Relaxed surfaces of CuScZn2S4 (I-42m)

Miller indices refer to the conventional cell with roughly a = 5.5 Å, c = 10.9 Å. A slab's termination, or an adsorbate's site, needn't be the most stable one. Unless it was free, the lattice is the bulk crystal's, which may come from another functional.

A (102) slab (5 Cu, 20 S, 5 Sc and 10 Zn atoms), relaxed in r2SCAN:
40
Lattice="5.3866 0 0 0 15.5138 0 0 0 22.79" pbc="T T F"
S 4.172 9.785 7.34
S 4.1 13.703 7.351
S 4.085 2.046 7.548
S 4.038 5.911 7.555
Zn 5.095 0.081 7.937
Cu 5.017 11.76 7.893
Zn 5.082 7.85 8
Sc 4.557 3.922 8.916
S 1.451 11.871 9.24
Zn 2.906 13.692 9.266
S 1.503 0.084 9.428
Cu 2.729 1.955 9.414
Zn 2.64 6.119 9.387
Sc 2.917 9.931 9.381
S 1.379 7.985 9.545
S 1.572 4.017 9.594
Zn 0.332 11.889 11.181
S 4.213 6.015 11.272
Sc 0.092 0.276 11.395
S 4.144 2.37 11.362
Cu 5.333 8.033 11.395
S 4.144 13.696 11.428
S 4.213 10.05 11.518
Zn 0.332 4.176 11.609
S 1.379 8.08 13.245
S 1.572 12.048 13.196
S 1.503 0.467 13.362
Sc 2.917 6.134 13.409
Zn 2.64 9.946 13.403
Cu 2.729 14.11 13.376
Zn 2.906 2.373 13.524
S 1.451 4.194 13.55
Sc 4.557 12.143 13.874
Zn 5.082 8.215 14.79
Zn 5.095 0.471 14.853
Cu 5.017 4.305 14.897
S 4.038 10.154 15.235
S 4.085 14.019 15.242
S 4.1 2.362 15.438
S 4.172 6.28 15.45

A (102) slab with CO added as an adsorbate (1 C, 10 Cu, 1 O, 40 S, 10 Sc and 20 Zn atoms), relaxed in r2SCAN with the first 48 atoms held:
82
Lattice="10.7733 0 0 0 15.5138 0 0 0 22.79" pbc="T T F"
S 4.172 9.785 6.09
S 9.559 9.785 6.09
S 4.1 13.703 6.101
S 9.486 13.703 6.101
S 4.085 2.046 6.298
S 9.472 2.046 6.298
S 4.038 5.911 6.305
S 9.425 5.911 6.305
Cu 5.017 11.76 6.643
Cu 10.404 11.76 6.643
Zn 5.095 0.081 6.687
Zn 10.482 0.081 6.687
Zn 5.082 7.85 6.75
Zn 10.468 7.85 6.75
Sc 4.557 3.922 7.666
Sc 9.944 3.922 7.666
S 1.451 11.871 7.99
S 6.838 11.871 7.99
Zn 2.906 13.692 8.016
Zn 8.293 13.692 8.016
Zn 2.64 6.119 8.137
Zn 8.027 6.119 8.137
Sc 2.917 9.931 8.131
Sc 8.304 9.931 8.131
S 1.503 0.084 8.178
S 6.89 0.084 8.178
Cu 2.729 1.955 8.164
Cu 8.116 1.955 8.164
S 1.572 4.017 8.344
S 6.958 4.017 8.344
S 1.379 7.985 8.295
S 6.766 7.985 8.295
Zn 0.332 11.889 9.931
Zn 5.718 11.889 9.931
S 4.213 6.015 10.022
S 9.599 6.015 10.022
Sc 0.092 0.276 10.145
Sc 5.479 0.276 10.145
S 4.144 2.37 10.112
S 9.531 2.37 10.112
Cu 5.333 8.033 10.145
Cu 10.72 8.033 10.145
S 4.144 13.696 10.178
S 9.531 13.696 10.178
S 4.213 10.05 10.268
S 9.599 10.05 10.268
Zn 0.332 4.176 10.359
Zn 5.718 4.176 10.359
S 6.956 12.048 11.948
S 1.57 12.054 11.945
S 1.374 8.088 11.999
S 6.769 8.08 11.994
S 1.499 0.471 12.115
S 6.89 0.48 12.115
Sc 2.9 6.132 12.148
Cu 2.728 14.116 12.125
Cu 8.103 14.111 12.125
Sc 8.307 6.137 12.156
Zn 8.032 9.945 12.153
Zn 2.637 9.951 12.152
Zn 2.901 2.383 12.26
Zn 8.31 2.381 12.277
S 1.434 4.191 12.294
S 6.847 4.193 12.297
Sc 9.942 12.145 12.625
Sc 4.553 12.15 12.619
Zn 5.078 8.223 13.529
Zn 5.091 0.484 13.602
Zn 10.472 0.483 13.613
Cu 5.018 4.309 13.632
Zn 10.465 8.2 13.562
S 9.431 10.15 13.983
S 4.037 10.161 13.981
S 4.086 14.028 13.991
S 9.466 14.027 13.985
S 4.087 2.375 14.183
S 9.52 2.401 14.168
Cu 0.1 4.262 14.24
S 9.593 6.235 14.16
S 4.165 6.282 14.182
C 1.167 4.318 15.735
O 1.763 4.323 16.698

A (102) slab with CO added as an adsorbate (1 C, 10 Cu, 1 O, 40 S, 10 Sc and 20 Zn atoms), relaxed in r2SCAN with the first 48 atoms held:
82
Lattice="10.7733 0 0 0 15.5138 0 0 0 22.79" pbc="T T F"
S 4.172 9.785 6.09
S 9.559 9.785 6.09
S 4.1 13.703 6.101
S 9.486 13.703 6.101
S 4.085 2.046 6.298
S 9.472 2.046 6.298
S 4.038 5.911 6.305
S 9.425 5.911 6.305
Cu 5.017 11.76 6.643
Cu 10.404 11.76 6.643
Zn 5.095 0.081 6.687
Zn 10.482 0.081 6.687
Zn 5.082 7.85 6.75
Zn 10.468 7.85 6.75
Sc 4.557 3.922 7.666
Sc 9.944 3.922 7.666
S 1.451 11.871 7.99
S 6.838 11.871 7.99
Zn 2.906 13.692 8.016
Zn 8.293 13.692 8.016
Zn 2.64 6.119 8.137
Zn 8.027 6.119 8.137
Sc 2.917 9.931 8.131
Sc 8.304 9.931 8.131
S 1.503 0.084 8.178
S 6.89 0.084 8.178
Cu 2.729 1.955 8.164
Cu 8.116 1.955 8.164
S 1.572 4.017 8.344
S 6.958 4.017 8.344
S 1.379 7.985 8.295
S 6.766 7.985 8.295
Zn 0.332 11.889 9.931
Zn 5.718 11.889 9.931
S 4.213 6.015 10.022
S 9.599 6.015 10.022
Sc 0.092 0.276 10.145
Sc 5.479 0.276 10.145
S 4.144 2.37 10.112
S 9.531 2.37 10.112
Cu 5.333 8.033 10.145
Cu 10.72 8.033 10.145
S 4.144 13.696 10.178
S 9.531 13.696 10.178
S 4.213 10.05 10.268
S 9.599 10.05 10.268
Zn 0.332 4.176 10.359
Zn 5.718 4.176 10.359
S 1.658 12.032 11.895
S 1.367 8.067 12.003
S 6.8 8.122 11.984
S 6.914 12.053 11.956
S 6.94 0.377 12.093
S 1.486 0.459 12.137
Sc 8.287 6.139 12.145
Zn 2.679 9.894 12.139
Zn 8.062 10.034 12.105
Cu 8.245 13.988 12.122
Cu 2.762 14.139 12.117
Sc 2.921 6.125 12.159
Zn 8.274 2.333 12.262
Zn 2.914 2.359 12.278
S 1.46 4.182 12.3
S 6.847 4.177 12.291
Sc 4.53 12.122 12.62
Sc 10.242 12.154 13.06
Zn 5.118 8.207 13.522
Zn 10.462 8.188 13.546
Zn 5.146 0.44 13.578
Zn 10.485 0.51 13.632
Cu 5.025 4.289 13.642
Cu 10.409 4.308 13.63
S 4.034 10.126 13.996
S 9.362 10.09 14.045
S 4.088 14.01 14
S 9.381 14.114 14.11
S 4.136 2.329 14.172
S 9.461 2.388 14.187
S 4.197 6.273 14.186
S 9.538 6.262 14.195
C 0.749 12.209 15.016
O 1.278 12.264 16.007

A (102) slab with CO added as an adsorbate (1 C, 10 Cu, 1 O, 40 S, 10 Sc and 20 Zn atoms), relaxed in r2SCAN with the first 48 atoms held:
82
Lattice="10.7733 0 0 0 15.5138 0 0 0 22.79" pbc="T T F"
S 4.172 9.785 6.09
S 9.559 9.785 6.09
S 4.1 13.703 6.101
S 9.486 13.703 6.101
S 4.085 2.046 6.298
S 9.472 2.046 6.298
S 4.038 5.911 6.305
S 9.425 5.911 6.305
Cu 5.017 11.76 6.643
Cu 10.404 11.76 6.643
Zn 5.095 0.081 6.687
Zn 10.482 0.081 6.687
Zn 5.082 7.85 6.75
Zn 10.468 7.85 6.75
Sc 4.557 3.922 7.666
Sc 9.944 3.922 7.666
S 1.451 11.871 7.99
S 6.838 11.871 7.99
Zn 2.906 13.692 8.016
Zn 8.293 13.692 8.016
Zn 2.64 6.119 8.137
Zn 8.027 6.119 8.137
Sc 2.917 9.931 8.131
Sc 8.304 9.931 8.131
S 1.503 0.084 8.178
S 6.89 0.084 8.178
Cu 2.729 1.955 8.164
Cu 8.116 1.955 8.164
S 1.572 4.017 8.344
S 6.958 4.017 8.344
S 1.379 7.985 8.295
S 6.766 7.985 8.295
Zn 0.332 11.889 9.931
Zn 5.718 11.889 9.931
S 4.213 6.015 10.022
S 9.599 6.015 10.022
Sc 0.092 0.276 10.145
Sc 5.479 0.276 10.145
S 4.144 2.37 10.112
S 9.531 2.37 10.112
Cu 5.333 8.033 10.145
Cu 10.72 8.033 10.145
S 4.144 13.696 10.178
S 9.531 13.696 10.178
S 4.213 10.05 10.268
S 9.599 10.05 10.268
Zn 0.332 4.176 10.359
Zn 5.718 4.176 10.359
S 1.568 12.043 11.948
S 1.344 8.073 11.999
S 6.761 8.076 11.999
S 6.952 12.037 11.952
S 1.503 0.467 12.114
S 6.894 0.471 12.109
Sc 2.898 6.143 12.137
Zn 2.626 9.928 12.126
Cu 2.726 14.107 12.124
Cu 8.109 14.101 12.126
Sc 8.349 6.171 12.184
Zn 8.041 9.927 12.151
Zn 2.904 2.376 12.276
Zn 8.288 2.388 12.278
S 1.447 4.195 12.304
S 6.858 4.232 12.293
Sc 4.545 12.135 12.616
Sc 9.935 12.128 12.628
Zn 5.075 8.216 13.532
Zn 5.102 0.474 13.599
Zn 10.48 0.464 13.602
Cu 5.025 4.317 13.629
Cu 10.41 4.303 13.671
Zn 10.672 8.225 13.82
S 4.004 10.142 13.982
S 9.423 10.142 13.981
S 4.09 14.018 13.984
S 9.469 14.014 13.991
S 4.113 2.372 14.18
S 9.486 2.357 14.19
S 4.147 6.284 14.19
S 9.569 6.274 14.244
C 1.171 8.331 15.56
O 1.65 8.29 16.573

A (102) slab (10 Cu, 40 S, 10 Sc and 20 Zn atoms), relaxed in r2SCAN with the first 48 atoms held:
80
Lattice="10.7733 0 0 0 15.5138 0 0 0 22.79" pbc="T T F"
S 4.172 9.785 6.09
S 9.559 9.785 6.09
S 4.1 13.703 6.101
S 9.486 13.703 6.101
S 4.085 2.046 6.298
S 9.472 2.046 6.298
S 4.038 5.911 6.305
S 9.425 5.911 6.305
Cu 5.017 11.76 6.643
Cu 10.404 11.76 6.643
Zn 5.095 0.081 6.687
Zn 10.482 0.081 6.687
Zn 5.082 7.85 6.75
Zn 10.468 7.85 6.75
Sc 4.557 3.922 7.666
Sc 9.944 3.922 7.666
S 1.451 11.871 7.99
S 6.838 11.871 7.99
Zn 2.906 13.692 8.016
Zn 8.293 13.692 8.016
Zn 2.64 6.119 8.137
Zn 8.027 6.119 8.137
Sc 2.917 9.931 8.131
Sc 8.304 9.931 8.131
S 1.503 0.084 8.178
S 6.89 0.084 8.178
Cu 2.729 1.955 8.164
Cu 8.116 1.955 8.164
S 1.572 4.017 8.344
S 6.958 4.017 8.344
S 1.379 7.985 8.295
S 6.766 7.985 8.295
Zn 0.332 11.889 9.931
Zn 5.718 11.889 9.931
S 4.213 6.015 10.022
S 9.599 6.015 10.022
Sc 0.092 0.276 10.145
Sc 5.479 0.276 10.145
S 4.144 2.37 10.112
S 9.531 2.37 10.112
Cu 5.333 8.033 10.145
Cu 10.72 8.033 10.145
S 4.144 13.696 10.178
S 9.531 13.696 10.178
S 4.213 10.05 10.268
S 9.599 10.05 10.268
Zn 0.332 4.176 10.359
Zn 5.718 4.176 10.359
S 1.571 12.049 11.946
S 6.956 12.046 11.947
S 1.375 8.081 11.996
S 6.772 8.076 11.992
S 1.5 0.47 12.114
S 6.89 0.467 12.114
Zn 2.638 9.946 12.15
Cu 2.727 14.114 12.128
Cu 8.113 14.107 12.127
Sc 2.913 6.133 12.155
Sc 8.314 6.131 12.166
Zn 8.031 9.944 12.157
Zn 2.905 2.374 12.276
Zn 8.294 2.373 12.28
S 1.447 4.194 12.302
S 6.842 4.196 12.298
Sc 4.554 12.145 12.619
Sc 9.944 12.145 12.625
Zn 5.082 8.215 13.529
Zn 5.095 0.471 13.605
Zn 10.479 0.476 13.608
Cu 5.016 4.306 13.642
Zn 10.472 8.222 13.55
Cu 10.415 4.317 13.665
S 4.04 10.153 13.979
S 9.424 10.16 13.989
S 4.083 14.02 13.991
S 9.469 14.022 13.993
S 4.102 2.364 14.189
S 9.49 2.372 14.191
S 4.172 6.28 14.193
S 9.562 6.289 14.216

A (102) slab (10 Cu, 40 S, 10 Sc and 20 Zn atoms), relaxed in HSE06+D4 with the first 48 atoms held:
80
Lattice="10.7733 0 0 0 15.5138 0 0 0 22.79" pbc="T T F"
S 4.172 9.785 6.09
S 9.559 9.785 6.09
S 4.1 13.703 6.101
S 9.486 13.703 6.101
S 4.085 2.046 6.298
S 9.472 2.046 6.298
S 4.038 5.911 6.305
S 9.425 5.911 6.305
Cu 5.017 11.76 6.643
Cu 10.404 11.76 6.643
Zn 5.095 0.081 6.687
Zn 10.482 0.081 6.687
Zn 5.082 7.85 6.75
Zn 10.468 7.85 6.75
Sc 4.557 3.922 7.666
Sc 9.944 3.922 7.666
S 1.451 11.871 7.99
S 6.838 11.871 7.99
Zn 2.906 13.692 8.016
Zn 8.293 13.692 8.016
Zn 2.64 6.119 8.137
Zn 8.027 6.119 8.137
Sc 2.917 9.931 8.131
Sc 8.304 9.931 8.131
S 1.503 0.084 8.178
S 6.89 0.084 8.178
Cu 2.729 1.955 8.164
Cu 8.116 1.955 8.164
S 1.572 4.017 8.344
S 6.958 4.017 8.344
S 1.379 7.985 8.295
S 6.766 7.985 8.295
Zn 0.332 11.889 9.931
Zn 5.718 11.889 9.931
S 4.213 6.015 10.022
S 9.599 6.015 10.022
Sc 0.092 0.276 10.145
Sc 5.479 0.276 10.145
S 4.144 2.37 10.112
S 9.531 2.37 10.112
Cu 5.333 8.033 10.145
Cu 10.72 8.033 10.145
S 4.144 13.696 10.178
S 9.531 13.696 10.178
S 4.213 10.05 10.268
S 9.599 10.05 10.268
Zn 0.332 4.176 10.359
Zn 5.718 4.176 10.359
S 1.558 12.048 11.937
S 6.945 12.048 11.937
S 1.392 8.083 11.987
S 6.779 8.083 11.987
S 1.492 0.502 12.086
S 6.878 0.502 12.086
Sc 2.917 6.152 12.136
Sc 8.303 6.152 12.136
Zn 2.635 9.957 12.127
Zn 8.022 9.957 12.127
Cu 2.696 14.13 12.116
Cu 8.082 14.13 12.116
Zn 2.92 2.388 12.253
Zn 8.307 2.388 12.253
S 1.478 4.214 12.28
S 6.864 4.214 12.28
Sc 4.552 12.17 12.596
Sc 9.939 12.17 12.596
Zn 5.099 8.242 13.536
Zn 10.486 8.242 13.536
Zn 5.115 0.494 13.618
Zn 10.502 0.494 13.618
Cu 5.052 4.314 13.664
Cu 10.439 4.314 13.664
S 4.046 10.187 13.952
S 9.433 10.187 13.952
S 4.105 14.028 13.964
S 9.492 14.028 13.964
S 4.086 2.372 14.182
S 9.473 2.372 14.182
S 4.156 6.307 14.164
S 9.542 6.307 14.164

A (102) slab with CO added as an adsorbate (1 C, 10 Cu, 1 O, 40 S, 10 Sc and 20 Zn atoms), relaxed in HSE06+D4 with the first 48 atoms held:
82
Lattice="10.7733 0 0 0 15.5138 0 0 0 22.79" pbc="T T F"
S 4.172 9.785 6.09
S 9.559 9.785 6.09
S 4.1 13.703 6.101
S 9.486 13.703 6.101
S 4.085 2.046 6.298
S 9.472 2.046 6.298
S 4.038 5.911 6.305
S 9.425 5.911 6.305
Cu 5.017 11.76 6.643
Cu 10.404 11.76 6.643
Zn 5.095 0.081 6.687
Zn 10.482 0.081 6.687
Zn 5.082 7.85 6.75
Zn 10.468 7.85 6.75
Sc 4.557 3.922 7.666
Sc 9.944 3.922 7.666
S 1.451 11.871 7.99
S 6.838 11.871 7.99
Zn 2.906 13.692 8.016
Zn 8.293 13.692 8.016
Zn 2.64 6.119 8.137
Zn 8.027 6.119 8.137
Sc 2.917 9.931 8.131
Sc 8.304 9.931 8.131
S 1.503 0.084 8.178
S 6.89 0.084 8.178
Cu 2.729 1.955 8.164
Cu 8.116 1.955 8.164
S 1.572 4.017 8.344
S 6.958 4.017 8.344
S 1.379 7.985 8.295
S 6.766 7.985 8.295
Zn 0.332 11.889 9.931
Zn 5.718 11.889 9.931
S 4.213 6.015 10.022
S 9.599 6.015 10.022
Sc 0.092 0.276 10.145
Sc 5.479 0.276 10.145
S 4.144 2.37 10.112
S 9.531 2.37 10.112
Cu 5.333 8.033 10.145
Cu 10.72 8.033 10.145
S 4.144 13.696 10.178
S 9.531 13.696 10.178
S 4.213 10.05 10.268
S 9.599 10.05 10.268
Zn 0.332 4.176 10.359
Zn 5.718 4.176 10.359
S 1.555 12.063 11.936
S 6.944 12.06 11.935
S 1.386 8.106 11.99
S 6.783 8.091 11.988
S 1.482 0.519 12.09
S 6.876 0.534 12.088
Sc 2.891 6.16 12.118
Sc 8.308 6.156 12.136
Zn 2.636 9.974 12.127
Zn 8.025 9.967 12.129
Cu 2.672 14.142 12.135
Cu 8.053 14.146 12.132
Zn 2.911 2.41 12.242
Zn 8.325 2.418 12.255
S 1.456 4.221 12.274
S 6.859 4.224 12.285
Sc 4.551 12.194 12.598
Sc 9.935 12.195 12.597
Zn 5.091 8.26 13.52
Zn 10.477 8.25 13.549
Zn 5.104 0.514 13.607
Zn 10.484 0.518 13.626
Cu 5.032 4.332 13.656
S 4.05 10.209 13.947
S 9.439 10.208 13.948
S 4.096 14.049 13.967
S 9.475 14.05 13.966
S 4.133 6.327 14.143
S 9.587 6.282 14.122
S 4.07 2.39 14.18
S 9.51 2.428 14.162
Cu 0.097 4.285 14.208
C 1.222 4.381 15.711
O 1.844 4.433 16.645
